Relaxed structures from a DFT study of Co at the coincidence interface of Cu(111) with Ti-terminated TiN(111)

They can include metastable forms and reference structures, such as a clean host or a free molecule. Learned potentials proposed many of the starting structures, and made any amorphous part.

A periodic cell (CoCu83N27Ti36, net moment 1.8 μB), relaxed in r2SCAN with the first 30 atoms held:
147
Lattice="7.5849 4.3791 0 -7.5849 4.3791 0 0 0 24.2582" pbc="T T T"
N 0.834 1.48 19.421
N -1.695 2.94 19.379
N 3.362 2.94 19.379
N -4.223 4.399 19.422
N 0.834 4.399 19.422
N 5.89 4.399 19.422
N -1.695 5.859 19.421
N 3.362 5.859 19.421
N 0.834 7.319 19.379
Ti -2.522 1.507 20.564
Ti 2.535 1.507 20.564
Ti -0.041 2.94 20.564
Ti 5.016 2.94 20.564
Ti -2.522 4.372 20.564
Ti 2.535 4.372 20.564
Ti 0.006 5.886 20.564
Ti 2.488 7.319 20.564
Ti 0.006 8.751 20.564
Cu -0.501 0.865 22.843
Cu -4.088 2.943 22.843
Cu -1.695 2.94 22.771
Cu 0.969 2.943 22.843
Cu 3.362 2.94 22.771
Cu -5.552 5.01 22.843
Cu -0.495 5.01 22.843
Cu 4.561 5.01 22.843
Cu -3.029 5.244 22.843
Cu 2.027 5.244 22.843
Cu -1.56 7.322 22.843
Cu 0.834 7.319 22.771
Cu -2.935 2.187 0.655
Cu -0.42 2.238 0.655
Cu 2.122 2.186 0.654
Cu -6.778 4.39 0.656
Cu -4.22 4.398 0.659
Cu -1.722 4.39 0.656
Cu 0.836 4.398 0.659
Cu 3.334 4.39 0.655
Cu 5.893 4.398 0.659
Cu -2.948 6.617 0.655
Cu -0.407 6.566 0.655
Cu 2.108 6.617 0.655
Cu -1.686 1.478 2.721
Cu 0.837 1.477 2.715
Cu -5.485 3.671 2.721
Cu -2.959 3.662 2.722
Cu -0.429 3.672 2.722
Cu 2.098 3.662 2.721
Cu 4.627 3.672 2.721
Cu -4.214 5.857 2.72
Cu -1.691 5.856 2.714
Cu 0.842 5.857 2.721
Cu 3.366 5.856 2.715
Cu -0.43 8.042 2.722
Cu -0.424 0.747 4.784
Cu -4.217 2.936 4.785
Cu -1.689 2.938 4.782
Cu 0.838 2.936 4.784
Cu 3.368 2.938 4.782
Cu -5.479 5.128 4.781
Cu -2.952 5.125 4.783
Cu -0.424 5.128 4.784
Cu 2.104 5.125 4.781
Cu 4.633 5.128 4.783
Cu -1.69 7.316 4.782
Cu 0.84 7.317 4.783
Cu -2.95 2.212 6.847
Cu -0.425 2.204 6.847
Cu 2.104 2.212 6.843
Cu -6.736 4.397 6.844
Cu -1.68 4.395 6.846
Cu 3.377 4.397 6.843
Cu -2.952 6.581 6.843
Cu -0.424 6.59 6.844
Cu 2.105 6.581 6.844
Cu -4.213 4.395 6.853
Cu 0.842 4.396 6.852
Cu 5.901 4.397 6.852
Cu -1.713 1.489 8.919
Cu 0.845 1.476 8.902
Cu -5.469 3.635 8.911
Cu -0.418 3.633 8.92
Cu 4.644 3.635 8.908
Cu -2.922 3.684 8.92
Cu 2.13 3.688 8.908
Cu -4.242 5.864 8.907
Cu -1.684 5.856 8.903
Cu 0.815 5.864 8.911
Cu 3.373 5.856 8.903
Cu -0.398 8.066 8.911
Cu -0.477 0.862 10.977
Cu -4.08 2.932 10.982
Cu 0.973 2.933 10.97
Cu -5.539 5.017 10.973
Cu -0.484 5.013 10.978
Cu 4.576 5.014 10.967
Cu -3.007 5.24 10.966
Cu 2.053 5.239 10.974
Cu -1.556 7.31 10.976
Co -1.684 2.936 11.143
Cu 3.373 2.937 11.066
Cu 0.845 7.316 11.065
Ti -2.515 1.517 13.25
Ti -0.05 2.934 13.25
Ti -2.511 4.359 13.248
Ti 2.538 1.507 13.264
Ti 5.017 2.935 13.264
Ti 2.539 4.367 13.264
Ti 0.008 5.885 13.261
Ti 2.491 7.314 13.261
Ti 0.01 8.748 13.261
N -0.846 1.468 14.423
N -3.389 2.938 14.424
N 1.669 2.937 14.418
N -5.901 4.406 14.418
N -0.844 4.406 14.423
N 4.212 4.405 14.417
N -3.374 5.848 14.417
N 1.683 5.847 14.419
N -0.861 7.316 14.42
Ti 0.837 1.479 15.638
Ti -1.693 2.938 15.646
Ti 3.364 2.938 15.647
Ti -4.22 4.4 15.637
Ti 0.837 4.396 15.637
Ti 5.89 4.397 15.638
Ti -1.695 5.858 15.638
Ti 3.364 5.855 15.638
Ti 0.836 7.317 15.647
N -0.009 0.019 16.912
N -2.536 1.479 16.913
N 2.52 1.478 16.913
N -5.064 2.938 16.912
N -0.008 2.938 16.913
N 5.048 2.938 16.913
N -2.537 4.398 16.913
N 2.52 4.398 16.913
N -0.008 5.858 16.911
Ti -0.85 1.475 18.184
Ti -3.385 2.939 18.184
Ti 1.671 2.939 18.185
Ti -5.906 4.403 18.184
Ti -0.849 4.403 18.184
Ti 4.207 4.403 18.185
Ti -3.378 5.854 18.185
Ti 1.678 5.854 18.185
Ti -0.857 7.318 18.184

A periodic cell (CoCu83N27Ti36, net moment 1.5 μB), relaxed in r2SCAN with the first 30 atoms held:
147
Lattice="7.5849 4.3791 0 -7.5849 4.3791 0 0 0 24.2582" pbc="T T T"
N 0.834 1.48 19.421
N -1.695 2.94 19.379
N 3.362 2.94 19.379
N -4.223 4.399 19.422
N 0.834 4.399 19.422
N 5.89 4.399 19.422
N -1.695 5.859 19.421
N 3.362 5.859 19.421
N 0.834 7.319 19.379
Ti -2.522 1.507 20.564
Ti 2.535 1.507 20.564
Ti -0.041 2.94 20.564
Ti 5.016 2.94 20.564
Ti -2.522 4.372 20.564
Ti 2.535 4.372 20.564
Ti 0.006 5.886 20.564
Ti 2.488 7.319 20.564
Ti 0.006 8.751 20.564
Cu -0.501 0.865 22.843
Cu -4.088 2.943 22.843
Cu -1.695 2.94 22.771
Cu 0.969 2.943 22.843
Cu 3.362 2.94 22.771
Cu -5.552 5.01 22.843
Cu -0.495 5.01 22.843
Cu 4.561 5.01 22.843
Cu -3.029 5.244 22.843
Cu 2.027 5.244 22.843
Cu -1.56 7.322 22.843
Cu 0.834 7.319 22.771
Cu -2.938 2.183 0.654
Cu -0.423 2.235 0.656
Cu 2.118 2.184 0.655
Cu -6.782 4.388 0.655
Cu -4.223 4.396 0.66
Cu -1.725 4.388 0.655
Cu 0.833 4.396 0.66
Cu 3.331 4.387 0.655
Cu 5.889 4.396 0.659
Cu -2.952 6.615 0.655
Cu -0.41 6.564 0.655
Cu 2.105 6.615 0.655
Cu -1.692 1.473 2.722
Cu 0.831 1.472 2.716
Cu -5.492 3.668 2.721
Cu -2.965 3.656 2.722
Cu -0.436 3.667 2.722
Cu 2.091 3.657 2.722
Cu 4.621 3.666 2.722
Cu -4.221 5.852 2.721
Cu -1.697 5.851 2.715
Cu 0.836 5.852 2.721
Cu 3.359 5.851 2.714
Cu -0.437 8.037 2.721
Cu -0.434 0.74 4.785
Cu -4.228 2.929 4.784
Cu -1.697 2.93 4.785
Cu 0.829 2.929 4.785
Cu 3.358 2.93 4.784
Cu -5.488 5.121 4.784
Cu -2.961 5.118 4.781
Cu -0.432 5.12 4.783
Cu 2.095 5.118 4.783
Cu 4.623 5.12 4.782
Cu -1.698 7.309 4.784
Cu 0.83 7.311 4.781
Cu -2.965 2.202 6.844
Cu 2.092 2.203 6.85
Cu -6.748 4.389 6.845
Cu -1.691 4.387 6.844
Cu 3.362 4.386 6.846
Cu -2.966 6.572 6.842
Cu -0.435 6.581 6.843
Cu 2.091 6.572 6.842
Cu -0.434 2.194 6.851
Cu -4.224 4.386 6.853
Cu 0.832 4.385 6.855
Cu 5.887 4.388 6.853
Cu -1.727 1.476 8.912
Cu 0.828 1.466 8.918
Cu -5.481 3.621 8.908
Cu -0.422 3.627 8.92
Cu 4.626 3.625 8.91
Cu -2.937 3.675 8.912
Cu 2.106 3.672 8.925
Cu -1.702 5.844 8.899
Cu 3.359 5.842 8.9
Cu -4.258 5.853 8.91
Cu 0.801 5.852 8.911
Cu -0.413 8.051 8.906
Cu -0.495 0.838 10.972
Cu -4.092 2.916 10.977
Co 0.939 2.908 11.039
Cu -5.55 4.998 10.972
Cu -0.501 5.011 10.978
Cu 4.56 5.003 10.977
Cu -3.03 5.234 10.975
Cu 2.037 5.225 10.97
Cu -1.579 7.297 10.97
Cu -1.688 2.927 11.069
Cu 3.338 2.933 11.067
Cu 0.83 7.302 11.064
Ti -0.022 2.936 13.248
Ti -2.519 1.504 13.263
Ti 2.527 1.517 13.252
Ti 5.018 2.936 13.259
Ti -7.57 4.372 13.26
Ti -2.515 4.371 13.262
Ti 2.535 4.366 13.262
Ti 0.01 5.883 13.26
Ti 2.493 7.315 13.263
N -0.844 1.468 14.419
N -3.387 2.939 14.419
N 1.671 2.939 14.436
N -5.899 4.408 14.417
N -0.843 4.407 14.418
N 4.213 4.406 14.419
N -3.374 5.849 14.416
N 1.684 5.848 14.419
N -0.86 7.317 14.414
Ti 0.835 1.476 15.64
Ti -1.692 2.94 15.644
Ti 3.371 2.938 15.648
Ti -4.221 4.4 15.635
Ti 0.834 4.402 15.639
Ti 5.893 4.396 15.637
Ti -1.692 5.86 15.638
Ti 3.364 5.858 15.639
Ti 0.836 7.318 15.643
N -0.008 0.019 16.913
N -2.535 1.479 16.912
N 2.521 1.479 16.912
N -5.064 2.939 16.912
N -0.008 2.939 16.913
N 5.049 2.939 16.914
N -2.536 4.399 16.911
N 2.521 4.398 16.913
N -0.008 5.859 16.913
Ti -0.85 1.475 18.185
Ti -3.385 2.939 18.184
Ti 1.672 2.939 18.184
Ti -5.905 4.402 18.185
Ti -0.849 4.403 18.185
Ti 4.207 4.403 18.185
Ti -3.378 5.854 18.184
Ti 1.679 5.854 18.185
Ti -0.857 7.318 18.183

A periodic cell (CoCu83N27Ti36, net moment 1.7 μB), relaxed in r2SCAN with the first 30 atoms held:
147
Lattice="7.5849 4.3791 0 -7.5849 4.3791 0 0 0 24.2582" pbc="T T T"
N 0.834 1.48 19.421
N -1.695 2.94 19.379
N 3.362 2.94 19.379
N -4.223 4.399 19.422
N 0.834 4.399 19.422
N 5.89 4.399 19.422
N -1.695 5.859 19.421
N 3.362 5.859 19.421
N 0.834 7.319 19.379
Ti -2.522 1.507 20.564
Ti 2.535 1.507 20.564
Ti -0.041 2.94 20.564
Ti 5.016 2.94 20.564
Ti -2.522 4.372 20.564
Ti 2.535 4.372 20.564
Ti 0.006 5.886 20.564
Ti 2.488 7.319 20.564
Ti 0.006 8.751 20.564
Cu -0.501 0.865 22.843
Cu -4.088 2.943 22.843
Cu -1.695 2.94 22.771
Cu 0.969 2.943 22.843
Cu 3.362 2.94 22.771
Cu -5.552 5.01 22.843
Cu -0.495 5.01 22.843
Cu 4.561 5.01 22.843
Cu -3.029 5.244 22.843
Cu 2.027 5.244 22.843
Cu -1.56 7.322 22.843
Cu 0.834 7.319 22.771
Cu -2.933 2.187 0.654
Cu -0.419 2.238 0.654
Cu 2.123 2.187 0.654
Cu -6.777 4.39 0.655
Cu -4.22 4.399 0.658
Cu -1.721 4.391 0.655
Cu 0.837 4.398 0.658
Cu 3.335 4.39 0.655
Cu 5.894 4.399 0.658
Cu -2.947 6.618 0.654
Cu -0.405 6.566 0.653
Cu 2.11 6.618 0.654
Cu -1.684 1.478 2.719
Cu 0.839 1.477 2.713
Cu -5.484 3.671 2.72
Cu -2.957 3.663 2.719
Cu -0.428 3.672 2.719
Cu 2.1 3.663 2.72
Cu 4.63 3.672 2.719
Cu -4.212 5.858 2.719
Cu -1.689 5.856 2.713
Cu 0.844 5.857 2.718
Cu 3.367 5.856 2.713
Cu -0.428 8.041 2.72
Cu -0.422 0.747 4.779
Cu -4.214 2.937 4.782
Cu -1.686 2.939 4.78
Cu 0.842 2.938 4.78
Cu 3.372 2.939 4.779
Cu -5.476 5.128 4.778
Cu -2.95 5.127 4.781
Cu -0.42 5.128 4.78
Cu 2.107 5.127 4.781
Cu 4.636 5.128 4.781
Cu -1.686 7.317 4.782
Cu 0.843 7.316 4.779
Cu -2.948 2.213 6.842
Cu -0.42 2.205 6.841
Cu 2.11 2.211 6.84
Cu -6.734 4.397 6.84
Cu -1.679 4.399 6.84
Cu 3.381 4.398 6.843
Cu -2.946 6.584 6.841
Cu -0.419 6.589 6.84
Cu 2.108 6.582 6.843
Cu -4.212 4.397 6.851
Cu 0.848 4.395 6.85
Cu 5.904 4.399 6.851
Cu -1.709 1.486 8.91
Co 0.849 1.478 8.905
Cu -5.466 3.636 8.91
Cu -0.412 3.639 8.905
Cu 4.647 3.637 8.909
Cu -2.924 3.687 8.91
Cu 2.134 3.687 8.91
Cu -4.233 5.866 8.905
Cu -1.679 5.857 8.9
Cu 0.821 5.865 8.909
Cu 3.377 5.856 8.903
Cu -0.395 8.063 8.906
Cu -0.473 0.858 10.972
Cu -4.075 2.931 10.98
Cu 0.975 2.938 10.977
Cu -5.527 5.016 10.97
Cu -0.477 5.017 10.972
Cu 4.576 5.013 10.975
Cu -2.998 5.241 10.973
Cu 2.056 5.246 10.976
Cu -1.552 7.312 10.978
Cu -1.675 2.936 11.064
Cu 3.374 2.934 11.064
Cu 0.847 7.322 11.064
Ti -2.52 1.506 13.262
Ti 2.536 1.507 13.261
Ti -0.039 2.935 13.262
Ti 5.018 2.936 13.262
Ti -2.518 4.367 13.261
Ti 2.538 4.367 13.263
Ti 0.009 5.886 13.261
Ti 2.49 7.315 13.263
Ti 0.01 8.746 13.261
N -0.845 1.468 14.421
N -3.389 2.937 14.421
N 1.667 2.937 14.422
N -5.901 4.406 14.42
N -0.845 4.406 14.419
N 4.212 4.406 14.419
N -3.374 5.847 14.419
N 1.683 5.847 14.42
N -0.86 7.317 14.42
Ti 0.836 1.478 15.64
Ti -1.693 2.939 15.646
Ti 3.364 2.938 15.646
Ti -4.221 4.398 15.639
Ti 0.835 4.398 15.639
Ti 5.892 4.397 15.639
Ti -1.693 5.857 15.639
Ti 3.364 5.857 15.64
Ti 0.836 7.318 15.646
N -0.009 0.019 16.913
N -2.536 1.479 16.913
N 2.52 1.479 16.913
N -5.065 2.938 16.913
N -0.008 2.939 16.913
N 5.048 2.938 16.913
N -2.537 4.398 16.913
N 2.52 4.398 16.913
N -0.008 5.858 16.913
Ti -0.85 1.475 18.185
Ti -3.385 2.939 18.185
Ti 1.671 2.939 18.185
Ti -5.906 4.403 18.185
Ti -0.849 4.403 18.185
Ti 4.207 4.403 18.185
Ti -3.378 5.854 18.185
Ti 1.678 5.854 18.185
Ti -0.857 7.318 18.185

A periodic cell (CoCu83N27Ti36, net moment 1.9 μB), relaxed in r2SCAN with the first 30 atoms held:
147
Lattice="7.5849 4.3791 0 -7.5849 4.3791 0 0 0 24.2582" pbc="T T T"
N 0.834 1.48 19.421
N -1.695 2.94 19.379
N 3.362 2.94 19.379
N -4.223 4.399 19.422
N 0.834 4.399 19.422
N 5.89 4.399 19.422
N -1.695 5.859 19.421
N 3.362 5.859 19.421
N 0.834 7.319 19.379
Ti -2.522 1.507 20.564
Ti 2.535 1.507 20.564
Ti -0.041 2.94 20.564
Ti 5.016 2.94 20.564
Ti -2.522 4.372 20.564
Ti 2.535 4.372 20.564
Ti 0.006 5.886 20.564
Ti 2.488 7.319 20.564
Ti 0.006 8.751 20.564
Cu -0.501 0.865 22.843
Cu -4.088 2.943 22.843
Cu -1.695 2.94 22.771
Cu 0.969 2.943 22.843
Cu 3.362 2.94 22.771
Cu -5.552 5.01 22.843
Cu -0.495 5.01 22.843
Cu 4.561 5.01 22.843
Cu -3.029 5.244 22.843
Cu 2.027 5.244 22.843
Cu -1.56 7.322 22.843
Cu 0.834 7.319 22.771
Cu -2.937 2.188 0.653
Cu -0.423 2.239 0.653
Cu 2.119 2.187 0.653
Cu -6.781 4.391 0.653
Cu -4.223 4.399 0.658
Cu -1.725 4.391 0.654
Cu 0.833 4.399 0.658
Cu 3.332 4.391 0.654
Cu 5.89 4.399 0.658
Cu -2.951 6.619 0.653
Cu -0.409 6.566 0.653
Cu 2.106 6.618 0.654
Cu -1.691 1.479 2.718
Cu 0.832 1.478 2.712
Cu -5.491 3.673 2.719
Cu -2.964 3.664 2.719
Cu -0.435 3.674 2.718
Cu 2.093 3.664 2.719
Cu 4.622 3.673 2.719
Cu -4.22 5.859 2.718
Cu -1.696 5.858 2.712
Cu 0.837 5.859 2.718
Cu 3.361 5.858 2.711
Cu -0.435 8.043 2.718
Cu -0.431 0.748 4.779
Cu -4.225 2.939 4.78
Cu -1.696 2.94 4.778
Cu 0.832 2.939 4.778
Cu 3.361 2.941 4.779
Cu -5.487 5.131 4.779
Cu -2.96 5.129 4.779
Cu -0.431 5.131 4.778
Cu 2.098 5.129 4.779
Cu 4.626 5.131 4.778
Cu -1.697 7.319 4.78
Cu 0.832 7.319 4.779
Cu -2.96 2.216 6.841
Cu -0.433 2.206 6.839
Cu 2.094 2.216 6.841
Cu -6.746 4.398 6.839
Cu -4.226 4.401 6.846
Cu -1.692 4.4 6.839
Cu 0.835 4.4 6.846
Cu 3.369 4.402 6.839
Cu 5.89 4.398 6.847
Cu -2.963 6.586 6.84
Cu -0.434 6.592 6.841
Cu 2.096 6.587 6.84
Cu -1.726 1.488 8.906
Cu 0.831 1.478 8.898
Cu -5.483 3.641 8.908
Co -0.426 3.649 8.91
Cu 4.631 3.642 8.908
Cu -2.943 3.69 8.905
Cu 2.12 3.691 8.906
Cu -4.254 5.869 8.907
Cu -1.698 5.863 8.9
Cu 0.804 5.872 8.906
Cu 3.359 5.859 8.901
Cu -0.411 8.07 8.907
Cu -0.491 0.863 10.974
Cu -4.096 2.938 10.974
Cu 0.959 2.935 10.969
Cu -5.553 5.021 10.974
Cu -0.503 5.029 10.979
Cu 4.555 5.022 10.974
Cu -3.017 5.239 10.97
Cu 2.033 5.24 10.973
Cu -1.57 7.322 10.974
Cu -1.694 2.942 11.062
Cu 3.362 2.938 11.067
Cu 0.834 7.32 11.067
Ti -2.518 1.505 13.264
Ti 2.539 1.506 13.263
Ti -0.038 2.935 13.258
Ti 5.019 2.934 13.263
Ti -2.516 4.367 13.261
Ti 2.541 4.367 13.262
Ti 0.012 5.886 13.268
Ti 2.491 7.313 13.262
Ti 0.012 8.746 13.262
N -0.844 1.468 14.42
N -3.388 2.937 14.421
N 1.668 2.937 14.42
N -5.9 4.406 14.42
N -0.843 4.406 14.42
N 4.213 4.405 14.42
N -3.372 5.846 14.42
N 1.686 5.847 14.422
N -0.86 7.316 14.422
Ti 0.836 1.478 15.639
Ti -1.691 2.939 15.646
Ti 3.365 2.938 15.646
Ti -4.22 4.398 15.639
Ti 0.837 4.397 15.639
Ti 5.893 4.397 15.64
Ti -1.692 5.857 15.641
Ti 3.365 5.857 15.64
Ti 0.837 7.318 15.647
N -0.008 0.019 16.913
N -2.535 1.479 16.913
N 2.521 1.478 16.913
N -5.064 2.938 16.914
N -0.008 2.938 16.913
N 5.049 2.938 16.914
N -2.536 4.398 16.913
N 2.52 4.398 16.913
N -0.007 5.858 16.913
Ti -0.849 1.475 18.185
Ti -3.385 2.939 18.185
Ti 1.672 2.938 18.185
Ti -5.906 4.403 18.185
Ti -0.849 4.403 18.185
Ti 4.207 4.402 18.185
Ti -3.378 5.854 18.185
Ti 1.679 5.854 18.185
Ti -0.857 7.318 18.185

A periodic cell (CoCu84N27Ti36, net moment 1.7 μB), relaxed in r2SCAN with the first 30 atoms held:
148
Lattice="7.5849 4.3791 0 -7.5849 4.3791 0 0 0 24.2582" pbc="T T T"
N 0.834 1.48 19.421
N -1.695 2.94 19.379
N 3.362 2.94 19.379
N -4.223 4.399 19.422
N 0.834 4.399 19.422
N 5.89 4.399 19.422
N -1.695 5.859 19.421
N 3.362 5.859 19.421
N 0.834 7.319 19.379
Ti -2.522 1.507 20.564
Ti 2.535 1.507 20.564
Ti -0.041 2.94 20.564
Ti 5.016 2.94 20.564
Ti -2.522 4.372 20.564
Ti 2.535 4.372 20.564
Ti 0.006 5.886 20.564
Ti 2.488 7.319 20.564
Ti 0.006 8.751 20.564
Cu -0.501 0.865 22.843
Cu -4.088 2.943 22.843
Cu -1.695 2.94 22.771
Cu 0.969 2.943 22.843
Cu 3.362 2.94 22.771
Cu -5.552 5.01 22.843
Cu -0.495 5.01 22.843
Cu 4.561 5.01 22.843
Cu -3.029 5.244 22.843
Cu 2.027 5.244 22.843
Cu -1.56 7.322 22.843
Cu 0.834 7.319 22.771
Cu -2.933 2.186 0.641
Cu -0.419 2.24 0.644
Cu 2.122 2.187 0.643
Cu -6.779 4.392 0.644
Cu -4.22 4.4 0.646
Cu -1.723 4.391 0.642
Cu 0.836 4.4 0.646
Cu 3.333 4.391 0.642
Cu 5.893 4.399 0.646
Cu -2.949 6.62 0.642
Cu -0.405 6.567 0.641
Cu 2.109 6.621 0.641
Cu -1.685 1.477 2.698
Cu 0.837 1.479 2.696
Cu -5.484 3.676 2.699
Cu -2.957 3.663 2.696
Cu -0.428 3.673 2.699
Cu 2.095 3.665 2.699
Cu 4.624 3.673 2.697
Cu -4.216 5.859 2.698
Cu -1.691 5.858 2.686
Cu 0.843 5.862 2.696
Cu 3.365 5.858 2.686
Cu -0.431 8.045 2.699
Cu -4.214 2.938 4.745
Cu -1.686 2.933 4.748
Cu 3.358 2.942 4.748
Cu -2.953 5.129 4.743
Cu -0.424 5.132 4.742
Cu 2.103 5.134 4.744
Cu 4.628 5.128 4.745
Cu -1.692 7.319 4.743
Cu 0.843 7.328 4.747
Cu -0.423 0.75 4.758
Cu 0.837 2.938 4.758
Cu -5.483 5.133 4.758
Cu -2.951 2.202 6.8
Cu -0.416 2.206 6.826
Cu 2.099 2.21 6.827
Cu -6.741 4.41 6.826
Cu -4.217 4.391 6.799
Cu -1.679 4.387 6.78
Cu 0.853 4.405 6.798
Cu 3.362 4.407 6.8
Cu 5.89 4.409 6.799
Cu -2.967 6.593 6.78
Cu -0.413 6.605 6.78
Cu 2.115 6.597 6.799
Cu -1.686 5.861 8.75
Cu -2.937 3.653 8.829
Cu -0.358 3.692 8.844
Cu 4.615 3.669 8.831
Cu -4.225 5.796 8.845
Cu 0.852 5.881 8.827
Cu -0.472 8.093 8.846
Cu -1.707 1.533 8.882
Cu 0.845 1.481 8.945
Cu -5.511 3.626 8.882
Cu 2.164 3.666 8.883
Cu 3.372 5.861 8.89
Cu -2.749 5.007 10.841
Cu -0.414 5.363 10.835
Cu -1.891 7.206 10.843
Cu 3.217 2.391 11.045
Cu -3.388 2.577 11.046
Cu -1.139 3.082 11.04
Cu 3.904 4.59 11.046
Cu 2.004 6.023 11.044
Cu 0.445 7.721 11.044
Cu 1.258 3.77 11.099
Cu -4.965 4.349 11.101
Cu 6.227 5.074 11.101
Co 0.839 1.477 11.373
Ti 0.006 0.038 13.292
Ti -2.532 1.48 13.274
Ti 2.497 1.476 13.291
Ti -5.068 2.936 13.274
Ti 0.007 2.914 13.291
Ti 5.028 2.95 13.255
Ti -2.536 4.37 13.254
Ti 2.524 4.392 13.275
Ti 0.016 5.868 13.253
N -3.38 2.937 14.432
N -0.85 4.407 14.41
N 4.208 4.397 14.433
N -3.369 5.85 14.412
N 1.678 5.854 14.432
N -0.859 7.311 14.412
N -0.852 1.478 14.458
N 1.681 2.938 14.457
N -5.907 4.394 14.457
Ti -4.212 4.397 15.649
Ti 0.832 4.405 15.648
Ti 5.888 4.39 15.649
Ti -1.692 5.857 15.634
Ti 3.364 5.857 15.647
Ti 0.836 1.478 15.673
Ti -1.695 2.947 15.654
Ti 3.372 2.935 15.655
Ti 0.83 7.311 15.654
N -0.01 0.015 16.924
N -2.535 1.479 16.917
N 2.525 1.478 16.924
N -5.066 2.939 16.918
N -0.01 2.942 16.924
N 5.05 2.936 16.918
N -2.535 4.4 16.918
N 2.52 4.397 16.917
N -0.01 5.858 16.918
Ti -0.85 1.475 18.19
Ti -3.385 2.939 18.188
Ti 1.672 2.94 18.19
Ti -5.906 4.402 18.19
Ti -0.849 4.404 18.187
Ti 4.207 4.403 18.188
Ti -3.377 5.853 18.188
Ti 1.679 5.854 18.188
Ti -0.858 7.317 18.187

A periodic cell (CoCu84N27Ti36, net moment 1.6 μB), relaxed in r2SCAN with the first 30 atoms held:
148
Lattice="7.5849 4.3791 0 -7.5849 4.3791 0 0 0 24.2582" pbc="T T T"
N 0.834 1.48 19.421
N -1.695 2.94 19.379
N 3.362 2.94 19.379
N -4.223 4.399 19.422
N 0.834 4.399 19.422
N 5.89 4.399 19.422
N -1.695 5.859 19.421
N 3.362 5.859 19.421
N 0.834 7.319 19.379
Ti -2.522 1.507 20.564
Ti 2.535 1.507 20.564
Ti -0.041 2.94 20.564
Ti 5.016 2.94 20.564
Ti -2.522 4.372 20.564
Ti 2.535 4.372 20.564
Ti 0.006 5.886 20.564
Ti 2.488 7.319 20.564
Ti 0.006 8.751 20.564
Cu -0.501 0.865 22.843
Cu -4.088 2.943 22.843
Cu -1.695 2.94 22.771
Cu 0.969 2.943 22.843
Cu 3.362 2.94 22.771
Cu -5.552 5.01 22.843
Cu -0.495 5.01 22.843
Cu 4.561 5.01 22.843
Cu -3.029 5.244 22.843
Cu 2.027 5.244 22.843
Cu -1.56 7.322 22.843
Cu 0.834 7.319 22.771
Cu -2.937 2.191 0.642
Cu -0.421 2.245 0.642
Cu 2.12 2.192 0.644
Cu -6.782 4.396 0.642
Cu -4.223 4.404 0.647
Cu -1.727 4.395 0.643
Cu 0.833 4.404 0.644
Cu 3.331 4.397 0.643
Cu 5.889 4.404 0.647
Cu -2.952 6.624 0.642
Cu -0.41 6.571 0.642
Cu 2.105 6.625 0.642
Cu -1.691 1.489 2.696
Cu 0.834 1.487 2.692
Cu -5.492 3.684 2.7
Cu -2.966 3.671 2.7
Cu -0.434 3.682 2.696
Cu 2.092 3.675 2.697
Cu 4.621 3.682 2.697
Cu -4.219 5.867 2.7
Cu -1.699 5.864 2.69
Cu 0.834 5.867 2.695
Cu 3.358 5.869 2.69
Cu -0.437 8.052 2.697
Cu -0.43 0.765 4.745
Cu -1.696 2.953 4.746
Cu 0.835 2.953 4.748
Cu 3.357 2.954 4.747
Cu -0.434 5.138 4.748
Cu 2.091 5.146 4.747
Cu 4.62 5.144 4.742
Cu -1.698 7.326 4.744
Cu 0.829 7.331 4.745
Cu -4.23 2.953 4.757
Cu -5.485 5.145 4.757
Cu -2.961 5.135 4.756
Cu -2.956 2.239 6.792
Cu -0.418 2.238 6.795
Cu 2.094 2.235 6.814
Cu -6.745 4.411 6.794
Cu -4.224 4.417 6.832
Cu -1.689 4.411 6.811
Cu 0.832 4.417 6.815
Cu 3.342 4.425 6.789
Cu 5.887 4.416 6.779
Cu -2.973 6.602 6.791
Cu -0.428 6.591 6.793
Cu 2.086 6.605 6.811
Cu -1.661 1.524 8.797
Cu 0.82 1.454 8.847
Cu 4.577 3.711 8.792
Cu -1.733 5.908 8.825
Cu 3.402 5.907 8.827
Cu -0.431 8.023 8.799
Cu -5.472 3.631 8.882
Cu -2.914 3.743 8.887
Cu -0.413 3.711 8.905
Cu 2.065 3.698 8.905
Cu 0.842 5.848 8.907
Cu -4.297 5.903 8.887
Cu 4.784 5.272 10.835
Cu -1.914 7.414 10.835
Cu -0.419 0.544 10.85
Cu -1.167 2.744 11.029
Cu 3.26 3.519 11.033
Cu 0.357 6.954 11.038
Co 1.352 2.138 11.139
Cu 0.823 4.387 11.087
Cu -1.379 5.088 11.076
Cu 2.501 5.968 11.079
Cu -3.45 3.258 11.16
Cu -5.625 4.272 11.167
Cu -3.642 5.649 11.158
Ti -2.539 1.5 13.252
Ti 2.508 1.492 13.281
Ti -5.069 2.928 13.307
Ti 0.022 2.935 13.258
Ti 5.031 2.917 13.252
Ti -7.565 4.384 13.258
Ti -2.526 4.389 13.303
Ti 2.507 4.396 13.285
Ti 0.001 5.837 13.281
N -0.845 1.472 14.407
N -3.377 2.932 14.447
N -5.907 4.397 14.447
N -0.843 4.391 14.444
N 4.209 4.399 14.409
N -3.374 5.855 14.444
N -0.855 7.311 14.408
N 1.68 2.942 14.459
N 1.673 5.851 14.45
Ti 5.892 4.394 15.628
Ti 0.833 1.472 15.651
Ti -1.689 2.93 15.65
Ti 3.375 2.939 15.655
Ti -4.219 4.398 15.655
Ti 0.834 4.399 15.661
Ti -1.691 5.862 15.65
Ti 3.369 5.854 15.652
Ti 0.828 7.316 15.658
N -0.012 0.018 16.918
N -2.533 1.475 16.915
N 2.521 1.48 16.921
N -5.065 2.936 16.921
N -0.009 2.935 16.923
N 5.051 2.94 16.918
N -2.533 4.395 16.92
N 2.522 4.396 16.923
N -0.008 5.858 16.925
Ti -0.85 1.473 18.187
Ti -3.385 2.937 18.189
Ti 1.672 2.938 18.19
Ti -5.906 4.402 18.19
Ti -0.849 4.402 18.19
Ti 4.209 4.402 18.187
Ti -3.378 5.854 18.19
Ti 1.679 5.853 18.191
Ti -0.858 7.318 18.187
